Relaxed crystal structures

BaNi2F6 (P-31m), relaxed in r2SCAN+rVV10:
{"group": "P-31m", "cell": {"a": 5.269, "c": 5.581}, "sites": [["Ba", "1a", 0, 0, 0], ["Ni", "2d", "1/3", "2/3", 0.5], ["F", "6k", 0.3752, 0, 0.2989]]}

SrNi2F6 (P-31m), relaxed in r2SCAN+rVV10:
{"group": "P-31m", "cell": {"a": 5.213, "c": 5.212}, "sites": [["Sr", "1a", 0, 0, 0], ["Ni", "2d", "1/3", "2/3", 0.5], ["F", "6k", 0.3643, 0, 0.2874]]}

KFe2F6 (P-31m), relaxed in r2SCAN+rVV10:
{"group": "P-31m", "cell": {"a": 5.373, "c": 5.49}, "sites": [["K", "1a", 0, 0, 0], ["Fe", "2d", "1/3", "2/3", 0.5], ["F", "6k", 0.3743, 0, 0.3071]]}

KFe2F6 (C2/m), relaxed in r2SCAN+rVV10:
{"group": "C2/m", "cell": {"a": 5.267, "b": 8.982, "c": 5.75, "beta": 91.55}, "sites": [["K", "2a", 0, 0, 0], ["Fe", "4h", 0, 0.343, 0.5], ["F", "4i", 0.3797, 0, 0.7151], ["F", "8j", 0.1847, 0.1825, 0.3176]]}

RbFe2F6 (Imma), relaxed in r2SCAN+rVV10:
{"group": "Imma", "cell": {"a": 7.201, "b": 7.381, "c": 10.265}, "sites": [["Rb", "4e", 0, 0.25, 0.6235], ["Fe", "4a", 0, 0, 0], ["Fe", "4c", 0.25, 0.25, 0.25], ["F", "4e", 0, 0.25, 0.9318], ["F", "4e", 0, 0.25, 0.3325], ["F", "16j", 0.1985, 0.0502, 0.1259]]}

NaNi2F6 (C2), relaxed in r2SCAN+rVV10:
{"group": "C2", "cell": {"a": 5.141, "b": 8.687, "c": 4.776, "beta": 90.74}, "sites": [["Na", "2a", 0, 0, 0], ["Ni", "2b", 0, 0.329, 0.5], ["Ni", "2b", 0, 0.6665, 0.5], ["F", "4c", 0.3597, 0.0091, 0.2874], ["F", "4c", 0.8181, 0.1784, 0.2715], ["F", "4c", 0.83, 0.8157, 0.2913]]}

NaNi2F6 (P63/mcm), relaxed in r2SCAN+rVV10:
{"group": "P6_3/mcm", "cell": {"a": 5.07, "c": 9.918}, "sites": [["Na", "2a", 0, 0, 0.25], ["Ni", "4d", "1/3", "2/3", 0], ["F", "12k", 0.3549, 0, 0.1048]]}

Ni2SnF6 (P-31m), relaxed in r2SCAN+rVV10:
{"group": "P-31m", "cell": {"a": 5.228, "c": 5.123}, "sites": [["Ni", "2c", "1/3", "2/3", 0], ["Sn", "1b", 0, 0, 0.5], ["F", "6k", 0.362, 0, 0.214]]}
